Relaxed structures from a DFT study of an adatom of Ag on free-standing monolayer 1T-SnS2

They can include metastable forms and reference structures, such as a clean host or a free molecule. Learned potentials proposed many of the starting structures, and made any amorphous part.

A slab (AgS72Sn36, charge -1), relaxed in HSE06:
109
Lattice="21.9573 0 0 -10.9787 19.0156 0 0 0 19" pbc="T T F"
S 1.874 1.081 7.3
S 5.485 1.06 7.319
S 9.148 1.057 7.308
S 12.765 1.077 7.278
S 16.506 1.081 7.287
S 20.097 1.083 7.297
S 0.007 4.231 7.315
S 3.661 4.22 7.32
S 7.314 4.222 7.309
S 10.973 4.217 7.293
S 14.637 4.23 7.289
S 18.303 4.218 7.311
S -1.816 7.405 7.315
S 1.818 7.4 7.318
S 5.49 7.393 7.309
S 9.139 7.393 7.293
S 12.821 7.401 7.286
S 16.465 7.406 7.299
S 7.315 10.515 7.279
S -3.655 10.566 7.313
S -0.003 10.551 7.32
S 3.653 10.556 7.31
S 10.982 10.56 7.289
S 14.646 10.555 7.299
S -5.473 13.738 7.314
S -1.842 13.735 7.319
S 1.835 13.735 7.321
S 5.446 13.749 7.291
S 12.805 13.741 7.311
S 9.189 13.752 7.286
S -7.31 16.905 7.314
S -3.66 16.888 7.317
S -0.009 16.899 7.308
S 3.653 16.856 7.291
S 7.32 16.903 7.324
S 10.987 16.862 7.297
Sn 0.047 0.026 8.732
Sn 14.594 0.026 8.717
Sn 18.299 0.029 8.73
Sn 12.805 3.18 8.743
Sn 10.98 6.339 8.742
Sn 14.639 6.34 8.741
Sn 9.157 9.498 8.744
Sn 12.811 9.506 8.74
Sn 7.32 12.624 8.717
Sn 5.465 15.832 8.728
Sn 9.175 15.831 8.729
Sn -1.824 3.175 8.767
Sn 1.834 3.18 8.775
Sn 5.491 3.17 8.774
Sn 9.147 3.17 8.758
Sn 16.463 3.175 8.751
Sn -3.659 6.338 8.76
Sn 0 6.34 8.771
Sn 3.659 6.338 8.773
Sn 7.319 6.336 8.758
Sn -5.489 9.507 8.754
Sn -1.83 9.507 8.769
Sn 1.828 9.506 8.77
Sn 5.482 9.498 8.759
Sn -7.319 12.676 8.759
Sn -3.66 12.676 8.768
Sn 0 12.676 8.773
Sn 3.658 12.669 8.765
Sn 10.982 12.669 8.751
Sn -9.14 15.847 8.766
Sn -5.488 15.844 8.77
Sn -1.832 15.844 8.769
Sn 1.822 15.847 8.764
Sn -7.307 19.013 8.774
Sn -3.66 19.014 8.771
Sn -0.011 19.013 8.758
S 3.663 2.114 10.223
S 7.324 2.127 10.22
S 10.98 2.117 10.201
S 18.294 2.114 10.212
S 0.01 2.157 10.224
S 14.625 2.16 10.202
S -1.821 5.277 10.221
S 1.826 5.281 10.226
S 5.505 5.278 10.221
S 9.143 5.278 10.204
S 12.812 5.281 10.194
S 16.45 5.278 10.205
S 7.324 8.449 10.202
S 14.635 8.449 10.198
S -3.664 8.46 10.214
S -0.001 8.451 10.224
S 3.663 8.457 10.22
S 10.98 8.454 10.194
S -5.483 11.611 10.213
S -1.84 11.614 10.223
S 1.843 11.612 10.224
S 5.461 11.588 10.213
S 9.183 11.585 10.202
S 12.796 11.606 10.205
S -7.318 14.799 10.22
S -3.659 14.787 10.223
S -0.001 14.805 10.224
S 3.661 14.79 10.215
S 7.32 14.809 10.228
S 10.979 14.785 10.211
S -9.105 17.944 10.224
S 1.787 17.949 10.212
S 5.507 17.95 10.229
S 9.13 17.948 10.233
S -5.492 17.956 10.225
S -1.823 17.958 10.219
Ag 7.318 16.901 11.722

A slab (AgS72Sn36, charge +1), relaxed in rev-vdW-DF2:
109
Lattice="22.0974 0 0 -11.0487 19.1369 0 0 0 19" pbc="T T F"
S 1.875 1.082 7.283
S 5.531 1.063 7.301
S 9.198 1.06 7.293
S 12.858 1.077 7.265
S 16.553 1.055 7.287
S 20.281 1.057 7.297
S 18.418 4.249 7.3
S 0.005 4.257 7.307
S 3.686 4.259 7.299
S 7.362 4.251 7.287
S 11.042 4.257 7.279
S 14.731 4.254 7.287
S -1.838 7.446 7.315
S 1.84 7.446 7.312
S 5.518 7.437 7.292
S 9.207 7.437 7.281
S 12.892 7.445 7.289
S 16.579 7.446 7.303
S -3.678 10.636 7.321
S 0.001 10.636 7.322
S 3.679 10.631 7.308
S 7.362 10.598 7.269
S 11.049 10.633 7.293
S 14.736 10.638 7.308
S -5.521 13.823 7.321
S -1.839 13.821 7.325
S 1.845 13.823 7.315
S 5.537 13.806 7.297
S 9.191 13.808 7.293
S 12.888 13.828 7.308
S -7.361 17.012 7.314
S -3.682 17.008 7.316
S -0.004 17.008 7.308
S 3.676 17.029 7.295
S 7.365 17.01 7.278
S 11.056 17.034 7.301
Sn 0.069 0.041 8.748
Sn 14.663 0.04 8.735
Sn 18.414 0.023 8.725
Sn 7.366 12.679 8.74
Sn 5.505 15.937 8.73
Sn 9.226 15.937 8.73
Sn 3.707 0.005 8.791
Sn 7.367 0.002 8.793
Sn 11.026 0.005 8.779
Sn -1.836 3.206 8.788
Sn 1.857 3.209 8.788
Sn 5.53 3.194 8.783
Sn 9.203 3.193 8.771
Sn 12.875 3.208 8.764
Sn 16.567 3.206 8.776
Sn -3.683 6.386 8.791
Sn 0.001 6.386 8.798
Sn 3.684 6.38 8.79
Sn 7.366 6.374 8.772
Sn 11.048 6.379 8.767
Sn 14.731 6.386 8.776
Sn 5.517 9.548 8.78
Sn 9.216 9.547 8.769
Sn -5.522 9.571 8.797
Sn -1.843 9.571 8.809
Sn 1.838 9.566 8.802
Sn 12.895 9.565 8.78
Sn 3.673 12.746 8.795
Sn 11.059 12.746 8.784
Sn -7.36 12.756 8.799
Sn -3.682 12.757 8.812
Sn -0.004 12.756 8.81
Sn -9.191 15.945 8.795
Sn -5.518 15.946 8.805
Sn -1.846 15.946 8.805
Sn 1.826 15.946 8.794
S 14.725 2.122 10.248
S 18.41 2.109 10.249
S 0.003 2.12 10.265
S 3.686 2.13 10.271
S 7.371 2.132 10.269
S 11.051 2.132 10.255
S -1.845 5.313 10.28
S 1.844 5.318 10.281
S 5.53 5.318 10.268
S 9.21 5.318 10.256
S 12.889 5.317 10.257
S 16.569 5.313 10.268
S -3.686 8.502 10.286
S 0.001 8.505 10.291
S 3.688 8.506 10.28
S 7.37 8.504 10.257
S 11.049 8.503 10.261
S 14.728 8.502 10.271
S -5.528 11.693 10.29
S -1.84 11.695 10.298
S 1.848 11.697 10.29
S 5.538 11.694 10.262
S 9.198 11.691 10.255
S 12.885 11.692 10.275
S -7.37 14.884 10.288
S -3.682 14.886 10.295
S 0.006 14.889 10.291
S 3.702 14.897 10.26
S 7.365 14.91 10.262
S 11.029 14.891 10.256
S -9.213 18.083 10.269
S -5.521 18.077 10.286
S -1.838 18.08 10.281
S 1.848 18.088 10.26
S 5.545 18.063 10.258
S 9.18 18.06 10.264
Ag 7.362 17.011 11.735

A slab (AgS72Sn36, net moment 1 μB), relaxed in rev-vdW-DF2:
109
Lattice="22.0974 0 0 -11.0487 19.1369 0 0 0 19" pbc="T T F"
S 1.878 1.085 7.284
S 5.525 1.068 7.306
S 9.204 1.067 7.304
S 12.853 1.084 7.282
S 16.576 1.071 7.296
S 20.252 1.072 7.296
S 18.415 4.242 7.312
S 0.003 4.256 7.31
S 3.687 4.252 7.308
S 7.365 4.252 7.307
S 11.043 4.251 7.304
S 14.728 4.256 7.306
S -1.836 7.446 7.315
S 1.834 7.445 7.313
S 5.526 7.437 7.305
S 9.204 7.437 7.303
S 12.896 7.445 7.308
S 16.568 7.446 7.313
S -3.683 10.631 7.314
S -0.002 10.623 7.313
S 3.68 10.625 7.306
S 7.365 10.587 7.279
S 11.05 10.627 7.304
S 14.733 10.624 7.31
S -5.518 13.824 7.31
S -1.849 13.823 7.31
S 1.849 13.826 7.307
S 5.514 13.818 7.29
S 9.216 13.82 7.293
S 12.881 13.827 7.309
S -7.362 17.012 7.306
S -3.684 17.004 7.308
S -0.006 17.012 7.304
S 3.676 17.004 7.291
S 7.366 17.011 7.301
S 11.054 17.004 7.295
Sn 14.671 0.034 8.749
Sn 18.414 0.026 8.746
Sn 7.365 12.687 8.744
Sn 5.5 15.933 8.739
Sn 9.23 15.933 8.745
Sn 0.059 0.034 8.75
Sn 3.7 0.001 8.79
Sn 7.365 -0.001 8.796
Sn 11.03 0.001 8.788
Sn -1.836 3.2 8.796
Sn 1.851 3.204 8.793
Sn 5.527 3.191 8.796
Sn 9.203 3.191 8.794
Sn 12.879 3.205 8.789
Sn 16.567 3.2 8.794
Sn -3.683 6.382 8.8
Sn -0.001 6.383 8.8
Sn 3.682 6.379 8.799
Sn 7.365 6.374 8.794
Sn 11.049 6.379 8.794
Sn 14.731 6.383 8.795
Sn -5.524 9.569 8.799
Sn -1.843 9.569 8.801
Sn 1.837 9.566 8.798
Sn 5.515 9.551 8.789
Sn 9.215 9.551 8.786
Sn 12.894 9.566 8.793
Sn 3.675 12.747 8.79
Sn 11.055 12.747 8.792
Sn -7.364 12.756 8.796
Sn -3.683 12.756 8.797
Sn -0.004 12.756 8.796
Sn -9.195 15.947 8.794
Sn -5.521 15.945 8.794
Sn -1.846 15.945 8.793
Sn 1.828 15.946 8.789
S 0.007 2.141 10.274
S 3.683 2.125 10.276
S 7.366 2.133 10.282
S 11.049 2.126 10.273
S 14.722 2.141 10.272
S 18.414 2.113 10.27
S -1.836 5.31 10.287
S 1.837 5.313 10.286
S 5.531 5.312 10.282
S 9.201 5.312 10.28
S 12.894 5.313 10.281
S 16.564 5.31 10.285
S -3.684 8.511 10.287
S -0.001 8.506 10.287
S 3.683 8.51 10.284
S 7.366 8.505 10.273
S 11.048 8.51 10.279
S 14.731 8.505 10.283
S -5.52 11.692 10.284
S -1.847 11.693 10.285
S 1.85 11.692 10.283
S 5.515 11.68 10.269
S 9.215 11.679 10.268
S 12.881 11.691 10.282
S -7.367 14.893 10.283
S -3.683 14.884 10.282
S 0.001 14.894 10.281
S 3.693 14.89 10.264
S 7.364 14.903 10.275
S 11.037 14.89 10.268
S -9.191 18.073 10.273
S -5.529 18.071 10.282
S -1.837 18.07 10.281
S 1.824 18.072 10.27
S 5.542 18.061 10.278
S 9.187 18.062 10.28
Ag 7.363 17 11.721

A slab (AgS72Sn36, charge -1), relaxed in rev-vdW-DF2:
109
Lattice="22.0974 0 0 -11.0487 19.1369 0 0 0 19" pbc="T T F"
S 2.09 1.207 7.713
S 20.005 1.207 7.716
S 11.047 16.722 7.714
S 9.217 1.07 7.83
S 12.879 1.07 7.831
S 11.048 4.247 7.836
S 7.365 4.252 7.841
S 14.732 4.252 7.843
S 5.535 7.448 7.831
S 9.202 7.444 7.836
S 12.894 7.444 7.836
S 16.561 7.447 7.832
S -1.83 7.451 7.826
S 1.829 7.452 7.825
S -3.685 10.63 7.813
S -0.001 10.629 7.81
S 3.684 10.63 7.813
S 7.366 10.619 7.831
S 11.048 10.632 7.842
S 14.73 10.618 7.831
S -5.51 13.826 7.824
S -1.843 13.821 7.809
S 1.843 13.822 7.81
S 5.509 13.826 7.825
S -3.681 16.995 7.824
S 0 17.013 7.812
S 3.68 16.995 7.825
S 5.524 1.061 7.865
S 16.572 1.061 7.868
S -0.001 4.259 7.873
S 3.681 4.254 7.866
S 18.415 4.254 7.868
S 9.205 13.821 7.868
S 12.891 13.821 7.866
S -7.36 17.007 7.871
S 7.359 17.007 7.874
Sn -0.001 -0.001 8.587
Sn 11.048 -0.001 9.308
Sn 5.53 3.192 9.343
Sn 9.207 3.19 9.324
Sn 12.889 3.19 9.325
Sn 16.566 3.192 9.345
Sn -3.688 6.394 9.325
Sn -0.001 6.395 9.333
Sn 3.687 6.394 9.324
Sn 7.366 6.379 9.325
Sn 11.048 6.379 9.32
Sn 14.73 6.379 9.326
Sn -5.525 9.568 9.308
Sn -1.843 9.571 9.297
Sn 1.842 9.571 9.297
Sn 5.523 9.569 9.309
Sn 9.207 9.567 9.324
Sn 12.889 9.567 9.325
Sn -7.356 12.746 9.323
Sn 7.355 12.746 9.324
Sn -3.681 12.756 9.297
Sn 0 12.758 9.289
Sn 3.68 12.756 9.297
Sn 11.048 12.751 9.344
Sn -5.51 15.939 9.331
Sn -1.839 15.946 9.296
Sn 1.838 15.946 9.297
Sn 5.509 15.938 9.333
Sn -3.668 19.133 9.323
Sn 3.667 19.133 9.325
Sn -1.846 3.219 9.379
Sn 1.845 3.219 9.378
Sn -9.184 15.928 9.377
Sn 9.183 15.928 9.38
Sn -7.339 19.125 9.377
Sn 7.337 19.125 9.381
S 3.688 2.129 10.838
S 7.38 2.141 10.818
S 11.048 2.123 10.803
S 14.715 2.141 10.82
S 18.408 2.129 10.841
S 5.544 5.321 10.818
S 9.208 5.316 10.807
S 12.888 5.316 10.807
S 16.552 5.321 10.82
S -1.86 5.375 10.825
S 1.859 5.375 10.824
S -3.689 8.53 10.796
S 0 8.531 10.796
S 3.688 8.53 10.795
S 7.363 8.506 10.804
S 11.048 8.504 10.807
S 14.733 8.507 10.804
S -5.506 11.677 10.795
S -1.842 11.695 10.78
S 1.84 11.695 10.78
S 5.505 11.677 10.796
S 9.212 11.673 10.819
S 12.884 11.674 10.819
S -7.323 14.838 10.823
S 7.322 14.838 10.825
S -3.661 14.871 10.795
S -0.001 14.884 10.78
S 3.659 14.871 10.796
S 11.049 14.878 10.839
S -5.464 18.059 10.823
S -1.818 18.066 10.794
S 1.816 18.066 10.795
S 5.462 18.059 10.825
S 0 2.452 10.968
S -8.926 17.91 10.966
S 8.923 17.909 10.97
Ag 22.094 -0.002 11.287
